Relaxed crystal structures

LiHfIrPb (F-43m), relaxed in r2SCAN:
{"group": "F-43m", "cell": {"a": 6.513}, "sites": [["Pb", "4a", 0, 0, 0], ["Hf", "4b", 0.5, 0.5, 0.5], ["Ir", "4c", 0.25, 0.25, 0.25], ["Li", "4d", 0.75, 0.75, 0.75]]}
